Relaxed structures from a DFT study of an adlayer of atomic I on Ir(111)

They can include metastable forms and reference structures, such as a clean host or a free molecule. Learned potentials proposed many of the starting structures, and made any amorphous part.

A slab (IIr96), relaxed in rev-vdW-DF2 with the first 64 atoms held:
97
Lattice="10.9144 0 0 -5.4572 9.4522 0 0 0 27.5" pbc="T T F"
Ir 1.364 0.788 6
Ir 4.093 0.788 6
Ir 6.822 0.788 6
Ir 9.55 0.788 6
Ir 0 3.151 6
Ir 2.729 3.151 6
Ir 5.457 3.151 6
Ir 8.186 3.151 6
Ir -1.364 5.514 6
Ir 1.364 5.514 6
Ir 4.093 5.514 6
Ir 6.822 5.514 6
Ir -2.729 7.877 6
Ir 0 7.877 6
Ir 2.729 7.877 6
Ir 5.457 7.877 6
Ir 0 0 8.228
Ir 2.729 0 8.228
Ir 5.457 0 8.228
Ir 8.186 0 8.228
Ir -1.364 2.363 8.228
Ir 1.364 2.363 8.228
Ir 4.093 2.363 8.228
Ir 6.822 2.363 8.228
Ir -2.729 4.726 8.228
Ir 0 4.726 8.228
Ir 2.729 4.726 8.228
Ir 5.457 4.726 8.228
Ir -4.093 7.089 8.228
Ir -1.364 7.089 8.228
Ir 1.364 7.089 8.228
Ir 4.093 7.089 8.228
Ir 0 1.575 10.456
Ir 2.729 1.575 10.456
Ir 5.457 1.575 10.456
Ir 8.186 1.575 10.456
Ir -1.364 3.938 10.456
Ir 1.364 3.938 10.456
Ir 4.093 3.938 10.456
Ir 6.822 3.938 10.456
Ir -2.729 6.301 10.456
Ir 0 6.301 10.456
Ir 2.729 6.301 10.456
Ir 5.457 6.301 10.456
Ir -4.093 8.665 10.456
Ir -1.364 8.665 10.456
Ir 1.364 8.665 10.456
Ir 4.093 8.665 10.456
Ir 1.364 0.788 12.684
Ir 4.093 0.788 12.684
Ir 6.822 0.788 12.684
Ir 9.55 0.788 12.684
Ir 0 3.151 12.684
Ir 2.729 3.151 12.684
Ir 5.457 3.151 12.684
Ir 8.186 3.151 12.684
Ir -1.364 5.514 12.684
Ir 1.364 5.514 12.684
Ir 4.093 5.514 12.684
Ir 6.822 5.514 12.684
Ir -2.729 7.877 12.684
Ir 0 7.877 12.684
Ir 2.729 7.877 12.684
Ir 5.457 7.877 12.684
Ir 2.733 0 14.899
Ir 5.463 0.015 14.923
Ir 8.189 -0.001 14.899
Ir -1.363 2.359 14.9
Ir 1.368 2.359 14.896
Ir 4.102 2.362 14.911
Ir 6.822 2.363 14.911
Ir 0.004 4.724 14.896
Ir 2.749 4.714 14.925
Ir 5.462 4.718 14.911
Ir 8.175 4.713 14.923
Ir -1.361 7.086 14.893
Ir 1.367 7.085 14.895
Ir 4.098 7.086 14.896
Ir 6.823 7.084 14.899
Ir -5.453 9.449 14.898
Ir 5.471 1.507 17.115
Ir 8.234 1.548 17.08
Ir 0.013 1.57 17.085
Ir 2.705 1.55 17.079
Ir -1.333 3.934 17.081
Ir 1.357 3.932 17.081
Ir 4.048 3.964 17.119
Ir 6.887 3.96 17.115
Ir -2.709 6.308 17.08
Ir 0.008 6.297 17.08
Ir 2.731 6.311 17.081
Ir 5.468 6.334 17.079
Ir -1.359 8.645 17.08
Ir 1.384 8.64 17.081
Ir -4.079 8.657 17.084
Ir 4.105 8.656 17.085
I 5.469 3.143 19.283

A slab (IIr96), relaxed in rev-vdW-DF2 with the first 64 atoms held:
97
Lattice="10.9144 0 0 -5.4572 9.4522 0 0 0 27.5" pbc="T T F"
Ir 1.364 0.788 6
Ir 4.093 0.788 6
Ir 6.822 0.788 6
Ir 9.55 0.788 6
Ir 0 3.151 6
Ir 2.729 3.151 6
Ir 5.457 3.151 6
Ir 8.186 3.151 6
Ir -1.364 5.514 6
Ir 1.364 5.514 6
Ir 4.093 5.514 6
Ir 6.822 5.514 6
Ir -2.729 7.877 6
Ir 0 7.877 6
Ir 2.729 7.877 6
Ir 5.457 7.877 6
Ir 0 0 8.228
Ir 2.729 0 8.228
Ir 5.457 0 8.228
Ir 8.186 0 8.228
Ir -1.364 2.363 8.228
Ir 1.364 2.363 8.228
Ir 4.093 2.363 8.228
Ir 6.822 2.363 8.228
Ir -2.729 4.726 8.228
Ir 0 4.726 8.228
Ir 2.729 4.726 8.228
Ir 5.457 4.726 8.228
Ir -4.093 7.089 8.228
Ir -1.364 7.089 8.228
Ir 1.364 7.089 8.228
Ir 4.093 7.089 8.228
Ir 0 1.575 10.456
Ir 2.729 1.575 10.456
Ir 5.457 1.575 10.456
Ir 8.186 1.575 10.456
Ir -1.364 3.938 10.456
Ir 1.364 3.938 10.456
Ir 4.093 3.938 10.456
Ir 6.822 3.938 10.456
Ir -2.729 6.301 10.456
Ir 0 6.301 10.456
Ir 2.729 6.301 10.456
Ir 5.457 6.301 10.456
Ir -4.093 8.665 10.456
Ir -1.364 8.665 10.456
Ir 1.364 8.665 10.456
Ir 4.093 8.665 10.456
Ir 1.364 0.788 12.684
Ir 4.093 0.788 12.684
Ir 6.822 0.788 12.684
Ir 9.55 0.788 12.684
Ir 0 3.151 12.684
Ir 2.729 3.151 12.684
Ir 5.457 3.151 12.684
Ir 8.186 3.151 12.684
Ir -1.364 5.514 12.684
Ir 1.364 5.514 12.684
Ir 4.093 5.514 12.684
Ir 6.822 5.514 12.684
Ir -2.729 7.877 12.684
Ir 0 7.877 12.684
Ir 2.729 7.877 12.684
Ir 5.457 7.877 12.684
Ir 0.005 -0.001 14.899
Ir 8.191 0.004 14.892
Ir -1.359 2.374 14.912
Ir 1.37 2.36 14.898
Ir 4.098 2.36 14.898
Ir 6.828 2.372 14.915
Ir -2.726 4.725 14.901
Ir -0.006 4.716 14.912
Ir 2.732 4.723 14.899
Ir 5.471 4.718 14.913
Ir -4.079 7.081 14.914
Ir -1.369 7.079 14.915
Ir 1.364 7.083 14.892
Ir 4.103 7.083 14.895
Ir -2.724 9.449 14.898
Ir 0.003 9.45 14.896
Ir 8.2 1.531 17.072
Ir 0.023 1.554 17.082
Ir 2.743 1.567 17.083
Ir 5.46 1.556 17.079
Ir -1.311 3.908 17.129
Ir 1.394 3.929 17.083
Ir 4.087 3.927 17.081
Ir 6.795 3.912 17.124
Ir -2.719 6.338 17.124
Ir 0.045 6.311 17.072
Ir 2.739 6.298 17.078
Ir 5.435 6.314 17.075
Ir -4.086 8.675 17.081
Ir -1.346 8.671 17.079
Ir 1.377 8.657 17.078
Ir 4.101 8.657 17.078
I -2.721 4.721 19.306

A slab (I2Ir96), relaxed in rev-vdW-DF2 with the first 64 atoms held:
98
Lattice="10.9144 0 0 -5.4572 9.4522 0 0 0 27.5" pbc="T T F"
Ir 1.364 0.788 6
Ir 4.093 0.788 6
Ir 6.822 0.788 6
Ir 9.55 0.788 6
Ir 0 3.151 6
Ir 2.729 3.151 6
Ir 5.457 3.151 6
Ir 8.186 3.151 6
Ir -1.364 5.514 6
Ir 1.364 5.514 6
Ir 4.093 5.514 6
Ir 6.822 5.514 6
Ir -2.729 7.877 6
Ir 0 7.877 6
Ir 2.729 7.877 6
Ir 5.457 7.877 6
Ir 0 0 8.228
Ir 2.729 0 8.228
Ir 5.457 0 8.228
Ir 8.186 0 8.228
Ir -1.364 2.363 8.228
Ir 1.364 2.363 8.228
Ir 4.093 2.363 8.228
Ir 6.822 2.363 8.228
Ir -2.729 4.726 8.228
Ir 0 4.726 8.228
Ir 2.729 4.726 8.228
Ir 5.457 4.726 8.228
Ir -4.093 7.089 8.228
Ir -1.364 7.089 8.228
Ir 1.364 7.089 8.228
Ir 4.093 7.089 8.228
Ir 0 1.575 10.456
Ir 2.729 1.575 10.456
Ir 5.457 1.575 10.456
Ir 8.186 1.575 10.456
Ir -1.364 3.938 10.456
Ir 1.364 3.938 10.456
Ir 4.093 3.938 10.456
Ir 6.822 3.938 10.456
Ir -2.729 6.301 10.456
Ir 0 6.301 10.456
Ir 2.729 6.301 10.456
Ir 5.457 6.301 10.456
Ir -4.093 8.665 10.456
Ir -1.364 8.665 10.456
Ir 1.364 8.665 10.456
Ir 4.093 8.665 10.456
Ir 1.364 0.788 12.684
Ir 4.093 0.788 12.684
Ir 6.822 0.788 12.684
Ir 9.55 0.788 12.684
Ir 0 3.151 12.684
Ir 2.729 3.151 12.684
Ir 5.457 3.151 12.684
Ir 8.186 3.151 12.684
Ir -1.364 5.514 12.684
Ir 1.364 5.514 12.684
Ir 4.093 5.514 12.684
Ir 6.822 5.514 12.684
Ir -2.729 7.877 12.684
Ir 0 7.877 12.684
Ir 2.729 7.877 12.684
Ir 5.457 7.877 12.684
Ir 0.007 0.014 14.92
Ir 2.734 0.002 14.894
Ir 5.464 0.014 14.92
Ir 8.191 0.002 14.894
Ir -1.357 2.361 14.908
Ir 1.366 2.361 14.905
Ir 4.101 2.361 14.908
Ir 6.823 2.361 14.905
Ir 0.006 4.72 14.902
Ir 2.736 4.704 14.945
Ir 5.463 4.72 14.903
Ir 8.193 4.704 14.946
Ir -4.09 7.084 14.892
Ir -1.359 7.087 14.887
Ir 1.367 7.083 14.892
Ir 4.098 7.087 14.887
Ir 0.015 1.508 17.114
Ir 2.742 1.53 17.074
Ir 5.473 1.508 17.114
Ir 8.199 1.53 17.074
Ir -1.383 3.968 17.113
Ir 1.406 3.963 17.107
Ir 4.074 3.968 17.112
Ir 6.863 3.963 17.108
Ir -2.719 6.32 17.079
Ir 0.007 6.335 17.074
Ir 2.739 6.32 17.079
Ir 5.464 6.335 17.074
Ir -4.071 8.641 17.081
Ir -1.36 8.645 17.081
Ir 1.387 8.641 17.081
Ir 4.097 8.645 17.081
I 0.011 3.14 19.307
I 5.468 3.14 19.307

A slab (I2Ir96), relaxed in rev-vdW-DF2 with the first 64 atoms held:
98
Lattice="10.9144 0 0 -5.4572 9.4522 0 0 0 27.5" pbc="T T F"
Ir 1.364 0.788 6
Ir 4.093 0.788 6
Ir 6.822 0.788 6
Ir 9.55 0.788 6
Ir 0 3.151 6
Ir 2.729 3.151 6
Ir 5.457 3.151 6
Ir 8.186 3.151 6
Ir -1.364 5.514 6
Ir 1.364 5.514 6
Ir 4.093 5.514 6
Ir 6.822 5.514 6
Ir -2.729 7.877 6
Ir 0 7.877 6
Ir 2.729 7.877 6
Ir 5.457 7.877 6
Ir 0 0 8.228
Ir 2.729 0 8.228
Ir 5.457 0 8.228
Ir 8.186 0 8.228
Ir -1.364 2.363 8.228
Ir 1.364 2.363 8.228
Ir 4.093 2.363 8.228
Ir 6.822 2.363 8.228
Ir -2.729 4.726 8.228
Ir 0 4.726 8.228
Ir 2.729 4.726 8.228
Ir 5.457 4.726 8.228
Ir -4.093 7.089 8.228
Ir -1.364 7.089 8.228
Ir 1.364 7.089 8.228
Ir 4.093 7.089 8.228
Ir 0 1.575 10.456
Ir 2.729 1.575 10.456
Ir 5.457 1.575 10.456
Ir 8.186 1.575 10.456
Ir -1.364 3.938 10.456
Ir 1.364 3.938 10.456
Ir 4.093 3.938 10.456
Ir 6.822 3.938 10.456
Ir -2.729 6.301 10.456
Ir 0 6.301 10.456
Ir 2.729 6.301 10.456
Ir 5.457 6.301 10.456
Ir -4.093 8.665 10.456
Ir -1.364 8.665 10.456
Ir 1.364 8.665 10.456
Ir 4.093 8.665 10.456
Ir 1.364 0.788 12.684
Ir 4.093 0.788 12.684
Ir 6.822 0.788 12.684
Ir 9.55 0.788 12.684
Ir 0 3.151 12.684
Ir 2.729 3.151 12.684
Ir 5.457 3.151 12.684
Ir 8.186 3.151 12.684
Ir -1.364 5.514 12.684
Ir 1.364 5.514 12.684
Ir 4.093 5.514 12.684
Ir 6.822 5.514 12.684
Ir -2.729 7.877 12.684
Ir 0 7.877 12.684
Ir 2.729 7.877 12.684
Ir 5.457 7.877 12.684
Ir 2.731 -0.001 14.906
Ir 5.462 0.015 14.92
Ir -1.346 2.35 14.924
Ir 1.369 2.355 14.903
Ir 4.09 2.353 14.931
Ir 6.824 2.364 14.902
Ir 0.007 4.725 14.889
Ir 2.748 4.712 14.921
Ir 5.463 4.719 14.899
Ir 8.175 4.712 14.915
Ir -4.088 7.102 14.921
Ir -1.359 7.089 14.889
Ir 1.369 7.085 14.89
Ir 4.099 7.089 14.892
Ir -5.448 9.451 14.905
Ir 2.733 9.451 14.893
Ir 5.486 1.511 17.113
Ir 8.213 1.545 17.077
Ir -0.039 1.602 17.117
Ir 2.758 1.578 17.094
Ir -1.343 3.952 17.078
Ir 1.357 3.969 17.076
Ir 4.056 3.975 17.115
Ir 6.881 3.962 17.106
Ir -2.699 6.289 17.077
Ir 0.008 6.295 17.08
Ir 2.731 6.309 17.08
Ir 5.457 6.321 17.073
Ir -4.074 8.598 17.114
Ir -1.323 8.624 17.076
Ir 1.384 8.642 17.081
Ir 4.072 8.638 17.079
I 1.373 0.777 19.303
I 5.486 3.155 19.297

A slab (I2Ir96), relaxed in rev-vdW-DF2 with the first 64 atoms held:
98
Lattice="10.9144 0 0 -5.4572 9.4522 0 0 0 27.5" pbc="T T F"
Ir 1.364 0.788 6
Ir 4.093 0.788 6
Ir 6.822 0.788 6
Ir 9.55 0.788 6
Ir 0 3.151 6
Ir 2.729 3.151 6
Ir 5.457 3.151 6
Ir 8.186 3.151 6
Ir -1.364 5.514 6
Ir 1.364 5.514 6
Ir 4.093 5.514 6
Ir 6.822 5.514 6
Ir -2.729 7.877 6
Ir 0 7.877 6
Ir 2.729 7.877 6
Ir 5.457 7.877 6
Ir 0 0 8.228
Ir 2.729 0 8.228
Ir 5.457 0 8.228
Ir 8.186 0 8.228
Ir -1.364 2.363 8.228
Ir 1.364 2.363 8.228
Ir 4.093 2.363 8.228
Ir 6.822 2.363 8.228
Ir -2.729 4.726 8.228
Ir 0 4.726 8.228
Ir 2.729 4.726 8.228
Ir 5.457 4.726 8.228
Ir -4.093 7.089 8.228
Ir -1.364 7.089 8.228
Ir 1.364 7.089 8.228
Ir 4.093 7.089 8.228
Ir 0 1.575 10.456
Ir 2.729 1.575 10.456
Ir 5.457 1.575 10.456
Ir 8.186 1.575 10.456
Ir -1.364 3.938 10.456
Ir 1.364 3.938 10.456
Ir 4.093 3.938 10.456
Ir 6.822 3.938 10.456
Ir -2.729 6.301 10.456
Ir 0 6.301 10.456
Ir 2.729 6.301 10.456
Ir 5.457 6.301 10.456
Ir -4.093 8.665 10.456
Ir -1.364 8.665 10.456
Ir 1.364 8.665 10.456
Ir 4.093 8.665 10.456
Ir 1.364 0.788 12.684
Ir 4.093 0.788 12.684
Ir 6.822 0.788 12.684
Ir 9.55 0.788 12.684
Ir 0 3.151 12.684
Ir 2.729 3.151 12.684
Ir 5.457 3.151 12.684
Ir 8.186 3.151 12.684
Ir -1.364 5.514 12.684
Ir 1.364 5.514 12.684
Ir 4.093 5.514 12.684
Ir 6.822 5.514 12.684
Ir -2.729 7.877 12.684
Ir 0 7.877 12.684
Ir 2.729 7.877 12.684
Ir 5.457 7.877 12.684
Ir 2.733 0.014 14.92
Ir 1.369 2.359 14.9
Ir 4.099 2.36 14.903
Ir 6.834 2.355 14.91
Ir 9.546 2.352 14.909
Ir -2.723 4.725 14.89
Ir 0.02 4.715 14.919
Ir 2.735 4.724 14.9
Ir 5.447 4.715 14.92
Ir -4.087 7.086 14.888
Ir -1.36 7.085 14.89
Ir 1.372 7.098 14.909
Ir 4.097 7.098 14.908
Ir 0.013 9.445 14.91
Ir 5.452 9.444 14.908
Ir 2.732 9.45 14.896
Ir 2.739 1.512 17.107
Ir 0.009 1.566 17.064
Ir 5.473 1.566 17.068
Ir 8.196 1.612 17.127
Ir -1.367 3.946 17.076
Ir 1.32 3.964 17.111
Ir 4.153 3.961 17.107
Ir 6.846 3.951 17.079
Ir -2.718 6.295 17.079
Ir -0.008 6.3 17.076
Ir 2.741 6.299 17.064
Ir 5.489 6.294 17.079
Ir -4.07 8.641 17.079
Ir -1.363 8.637 17.079
Ir 1.338 8.638 17.127
Ir 4.146 8.634 17.131
I 2.736 3.146 19.292
I 2.74 9.446 19.322

A slab (I2Ir96), relaxed in rev-vdW-DF2 with the first 64 atoms held:
98
Lattice="10.9144 0 0 -5.4572 9.4522 0 0 0 27.5" pbc="T T F"
Ir 1.364 0.788 6
Ir 4.093 0.788 6
Ir 6.822 0.788 6
Ir 9.55 0.788 6
Ir 0 3.151 6
Ir 2.729 3.151 6
Ir 5.457 3.151 6
Ir 8.186 3.151 6
Ir -1.364 5.514 6
Ir 1.364 5.514 6
Ir 4.093 5.514 6
Ir 6.822 5.514 6
Ir -2.729 7.877 6
Ir 0 7.877 6
Ir 2.729 7.877 6
Ir 5.457 7.877 6
Ir 0 0 8.228
Ir 2.729 0 8.228
Ir 5.457 0 8.228
Ir 8.186 0 8.228
Ir -1.364 2.363 8.228
Ir 1.364 2.363 8.228
Ir 4.093 2.363 8.228
Ir 6.822 2.363 8.228
Ir -2.729 4.726 8.228
Ir 0 4.726 8.228
Ir 2.729 4.726 8.228
Ir 5.457 4.726 8.228
Ir -4.093 7.089 8.228
Ir -1.364 7.089 8.228
Ir 1.364 7.089 8.228
Ir 4.093 7.089 8.228
Ir 0 1.575 10.456
Ir 2.729 1.575 10.456
Ir 5.457 1.575 10.456
Ir 8.186 1.575 10.456
Ir -1.364 3.938 10.456
Ir 1.364 3.938 10.456
Ir 4.093 3.938 10.456
Ir 6.822 3.938 10.456
Ir -2.729 6.301 10.456
Ir 0 6.301 10.456
Ir 2.729 6.301 10.456
Ir 5.457 6.301 10.456
Ir -4.093 8.665 10.456
Ir -1.364 8.665 10.456
Ir 1.364 8.665 10.456
Ir 4.093 8.665 10.456
Ir 1.364 0.788 12.684
Ir 4.093 0.788 12.684
Ir 6.822 0.788 12.684
Ir 9.55 0.788 12.684
Ir 0 3.151 12.684
Ir 2.729 3.151 12.684
Ir 5.457 3.151 12.684
Ir 8.186 3.151 12.684
Ir -1.364 5.514 12.684
Ir 1.364 5.514 12.684
Ir 4.093 5.514 12.684
Ir 6.822 5.514 12.684
Ir -2.729 7.877 12.684
Ir 0 7.877 12.684
Ir 2.729 7.877 12.684
Ir 5.457 7.877 12.684
Ir 0.006 0.002 14.895
Ir 2.735 0.015 14.92
Ir 5.461 0.001 14.893
Ir 8.191 0.002 14.887
Ir -1.359 2.372 14.905
Ir 1.375 2.361 14.906
Ir 4.095 2.362 14.907
Ir 6.827 2.371 14.91
Ir -2.725 4.726 14.894
Ir 0.011 4.706 14.936
Ir 2.733 4.718 14.906
Ir 5.457 4.708 14.935
Ir -4.079 7.081 14.903
Ir -1.37 7.078 14.907
Ir 1.365 7.084 14.887
Ir 4.101 7.082 14.891
Ir -0.011 1.539 17.077
Ir 2.746 1.509 17.113
Ir 5.496 1.537 17.075
Ir 8.201 1.534 17.072
Ir -1.336 3.908 17.122
Ir 6.818 3.913 17.117
Ir 1.343 3.965 17.112
Ir 4.136 3.959 17.108
Ir -2.723 6.338 17.118
Ir 0.035 6.328 17.07
Ir 2.738 6.337 17.072
Ir 5.441 6.328 17.072
Ir -4.096 8.663 17.078
Ir -1.336 8.654 17.076
Ir 1.376 8.657 17.079
Ir 4.103 8.659 17.078
I 2.739 3.142 19.302
I -2.723 4.739 19.326

A slab (I3Ir96), relaxed in rev-vdW-DF2 with the first 64 atoms held:
99
Lattice="10.9144 0 0 -5.4572 9.4522 0 0 0 27.5" pbc="T T F"
Ir 1.364 0.788 6
Ir 4.093 0.788 6
Ir 6.822 0.788 6
Ir 9.55 0.788 6
Ir 0 3.151 6
Ir 2.729 3.151 6
Ir 5.457 3.151 6
Ir 8.186 3.151 6
Ir -1.364 5.514 6
Ir 1.364 5.514 6
Ir 4.093 5.514 6
Ir 6.822 5.514 6
Ir -2.729 7.877 6
Ir 0 7.877 6
Ir 2.729 7.877 6
Ir 5.457 7.877 6
Ir 0 0 8.228
Ir 2.729 0 8.228
Ir 5.457 0 8.228
Ir 8.186 0 8.228
Ir -1.364 2.363 8.228
Ir 1.364 2.363 8.228
Ir 4.093 2.363 8.228
Ir 6.822 2.363 8.228
Ir -2.729 4.726 8.228
Ir 0 4.726 8.228
Ir 2.729 4.726 8.228
Ir 5.457 4.726 8.228
Ir -4.093 7.089 8.228
Ir -1.364 7.089 8.228
Ir 1.364 7.089 8.228
Ir 4.093 7.089 8.228
Ir 0 1.575 10.456
Ir 2.729 1.575 10.456
Ir 5.457 1.575 10.456
Ir 8.186 1.575 10.456
Ir -1.364 3.938 10.456
Ir 1.364 3.938 10.456
Ir 4.093 3.938 10.456
Ir 6.822 3.938 10.456
Ir -2.729 6.301 10.456
Ir 0 6.301 10.456
Ir 2.729 6.301 10.456
Ir 5.457 6.301 10.456
Ir -4.093 8.665 10.456
Ir -1.364 8.665 10.456
Ir 1.364 8.665 10.456
Ir 4.093 8.665 10.456
Ir 1.364 0.788 12.684
Ir 4.093 0.788 12.684
Ir 6.822 0.788 12.684
Ir 9.55 0.788 12.684
Ir 0 3.151 12.684
Ir 2.729 3.151 12.684
Ir 5.457 3.151 12.684
Ir 8.186 3.151 12.684
Ir -1.364 5.514 12.684
Ir 1.364 5.514 12.684
Ir 4.093 5.514 12.684
Ir 6.822 5.514 12.684
Ir -2.729 7.877 12.684
Ir 0 7.877 12.684
Ir 2.729 7.877 12.684
Ir 5.457 7.877 12.684
Ir 0.002 -0.001 14.895
Ir -1.358 2.359 14.902
Ir 1.358 2.367 14.941
Ir 4.099 2.365 14.888
Ir 6.845 2.368 14.942
Ir -2.726 4.724 14.898
Ir 0.006 4.723 14.902
Ir 2.73 4.725 14.895
Ir 5.464 4.723 14.899
Ir -4.087 7.085 14.899
Ir -1.357 7.067 14.942
Ir 1.372 7.085 14.899
Ir -2.727 9.446 14.888
Ir 0.005 9.449 14.882
Ir 2.736 9.448 14.899
Ir 4.102 7.084 14.965
Ir 0.056 1.579 17.108
Ir 2.765 1.555 17.08
Ir 5.447 1.558 17.08
Ir 8.153 1.579 17.113
Ir -1.352 3.931 17.066
Ir 1.389 3.888 17.108
Ir 4.103 3.897 17.068
Ir 6.825 3.89 17.108
Ir -2.685 6.323 17.108
Ir -0.02 6.328 17.113
Ir 2.764 6.309 17.104
Ir 5.444 6.309 17.109
Ir 4.104 8.63 17.104
Ir -4.051 8.677 17.068
Ir -1.354 8.682 17.08
Ir 1.34 8.679 17.067
I 9.561 0.783 19.328
I 1.374 5.507 19.328
I 6.832 5.508 19.33

A slab (I3Ir96), relaxed in rev-vdW-DF2 with the first 64 atoms held:
99
Lattice="10.9144 0 0 -5.4572 9.4522 0 0 0 27.5" pbc="T T F"
Ir 1.364 0.788 6
Ir 4.093 0.788 6
Ir 6.822 0.788 6
Ir 9.55 0.788 6
Ir 0 3.151 6
Ir 2.729 3.151 6
Ir 5.457 3.151 6
Ir 8.186 3.151 6
Ir -1.364 5.514 6
Ir 1.364 5.514 6
Ir 4.093 5.514 6
Ir 6.822 5.514 6
Ir -2.729 7.877 6
Ir 0 7.877 6
Ir 2.729 7.877 6
Ir 5.457 7.877 6
Ir 0 0 8.228
Ir 2.729 0 8.228
Ir 5.457 0 8.228
Ir 8.186 0 8.228
Ir -1.364 2.363 8.228
Ir 1.364 2.363 8.228
Ir 4.093 2.363 8.228
Ir 6.822 2.363 8.228
Ir -2.729 4.726 8.228
Ir 0 4.726 8.228
Ir 2.729 4.726 8.228
Ir 5.457 4.726 8.228
Ir -4.093 7.089 8.228
Ir -1.364 7.089 8.228
Ir 1.364 7.089 8.228
Ir 4.093 7.089 8.228
Ir 0 1.575 10.456
Ir 2.729 1.575 10.456
Ir 5.457 1.575 10.456
Ir 8.186 1.575 10.456
Ir -1.364 3.938 10.456
Ir 1.364 3.938 10.456
Ir 4.093 3.938 10.456
Ir 6.822 3.938 10.456
Ir -2.729 6.301 10.456
Ir 0 6.301 10.456
Ir 2.729 6.301 10.456
Ir 5.457 6.301 10.456
Ir -4.093 8.665 10.456
Ir -1.364 8.665 10.456
Ir 1.364 8.665 10.456
Ir 4.093 8.665 10.456
Ir 1.364 0.788 12.684
Ir 4.093 0.788 12.684
Ir 6.822 0.788 12.684
Ir 9.55 0.788 12.684
Ir 0 3.151 12.684
Ir 2.729 3.151 12.684
Ir 5.457 3.151 12.684
Ir 8.186 3.151 12.684
Ir -1.364 5.514 12.684
Ir 1.364 5.514 12.684
Ir 4.093 5.514 12.684
Ir 6.822 5.514 12.684
Ir -2.729 7.877 12.684
Ir 0 7.877 12.684
Ir 2.729 7.877 12.684
Ir 5.457 7.877 12.684
Ir 0.006 0.008 14.925
Ir 5.461 -0.001 14.897
Ir 6.811 2.347 14.911
Ir -1.354 2.364 14.894
Ir 1.382 2.353 14.927
Ir 4.099 2.356 14.894
Ir -2.707 4.716 14.912
Ir 0.005 4.718 14.896
Ir 2.719 4.716 14.915
Ir 5.462 4.742 14.912
Ir -4.092 7.087 14.897
Ir -1.359 7.105 14.916
Ir 1.367 7.085 14.888
Ir 4.102 7.087 14.894
Ir -2.733 9.441 14.926
Ir 2.749 9.441 14.92
Ir -0.003 1.55 17.092
Ir 2.73 1.589 17.096
Ir 5.513 1.599 17.106
Ir 8.176 1.568 17.073
Ir 6.83 3.928 17.075
Ir -1.407 3.959 17.11
Ir 1.419 3.968 17.112
Ir 4.113 3.956 17.071
Ir 5.472 6.241 17.107
Ir -2.699 6.279 17.073
Ir 0.022 6.315 17.075
Ir 2.716 6.29 17.075
Ir -1.338 8.603 17.112
Ir 1.393 8.636 17.075
Ir -4.058 8.654 17.093
Ir 4.049 8.679 17.114
I 4.122 0.792 19.318
I -0.008 3.154 19.317
I 5.47 7.852 19.317

A slab (I3Ir96), relaxed in rev-vdW-DF2 with the first 64 atoms held:
99
Lattice="10.9144 0 0 -5.4572 9.4522 0 0 0 27.5" pbc="T T F"
Ir 1.364 0.788 6
Ir 4.093 0.788 6
Ir 6.822 0.788 6
Ir 9.55 0.788 6
Ir 0 3.151 6
Ir 2.729 3.151 6
Ir 5.457 3.151 6
Ir 8.186 3.151 6
Ir -1.364 5.514 6
Ir 1.364 5.514 6
Ir 4.093 5.514 6
Ir 6.822 5.514 6
Ir -2.729 7.877 6
Ir 0 7.877 6
Ir 2.729 7.877 6
Ir 5.457 7.877 6
Ir 0 0 8.228
Ir 2.729 0 8.228
Ir 5.457 0 8.228
Ir 8.186 0 8.228
Ir -1.364 2.363 8.228
Ir 1.364 2.363 8.228
Ir 4.093 2.363 8.228
Ir 6.822 2.363 8.228
Ir -2.729 4.726 8.228
Ir 0 4.726 8.228
Ir 2.729 4.726 8.228
Ir 5.457 4.726 8.228
Ir -4.093 7.089 8.228
Ir -1.364 7.089 8.228
Ir 1.364 7.089 8.228
Ir 4.093 7.089 8.228
Ir 0 1.575 10.456
Ir 2.729 1.575 10.456
Ir 5.457 1.575 10.456
Ir 8.186 1.575 10.456
Ir -1.364 3.938 10.456
Ir 1.364 3.938 10.456
Ir 4.093 3.938 10.456
Ir 6.822 3.938 10.456
Ir -2.729 6.301 10.456
Ir 0 6.301 10.456
Ir 2.729 6.301 10.456
Ir 5.457 6.301 10.456
Ir -4.093 8.665 10.456
Ir -1.364 8.665 10.456
Ir 1.364 8.665 10.456
Ir 4.093 8.665 10.456
Ir 1.364 0.788 12.684
Ir 4.093 0.788 12.684
Ir 6.822 0.788 12.684
Ir 9.55 0.788 12.684
Ir 0 3.151 12.684
Ir 2.729 3.151 12.684
Ir 5.457 3.151 12.684
Ir 8.186 3.151 12.684
Ir -1.364 5.514 12.684
Ir 1.364 5.514 12.684
Ir 4.093 5.514 12.684
Ir 6.822 5.514 12.684
Ir -2.729 7.877 12.684
Ir 0 7.877 12.684
Ir 2.729 7.877 12.684
Ir 5.457 7.877 12.684
Ir 4.101 2.342 14.942
Ir 9.556 2.341 14.944
Ir 1.371 2.358 14.896
Ir 6.829 2.374 14.922
Ir -2.727 4.722 14.897
Ir 0.004 4.723 14.882
Ir 2.732 4.719 14.885
Ir 5.466 4.724 14.892
Ir -4.085 7.097 14.927
Ir -1.375 7.079 14.917
Ir 1.372 7.105 14.911
Ir 4.115 7.081 14.918
Ir -2.726 9.449 14.899
Ir 0.008 9.448 14.895
Ir 2.731 9.448 14.895
Ir -5.449 9.451 14.899
Ir -0.019 1.599 17.111
Ir 2.771 1.595 17.107
Ir 5.434 1.59 17.108
Ir 8.231 1.584 17.106
Ir -1.317 3.939 17.075
Ir 4.069 3.942 17.072
Ir 6.83 3.916 17.087
Ir 1.374 3.97 17.073
Ir -2.657 6.305 17.112
Ir 0.024 6.283 17.077
Ir 2.73 6.279 17.078
Ir 5.409 6.312 17.113
Ir -4.079 8.637 17.093
Ir -1.345 8.636 17.067
Ir 1.376 8.602 17.106
Ir 4.099 8.639 17.069
I 1.375 0.775 19.327
I 6.831 0.76 19.322
I 6.833 5.485 19.317
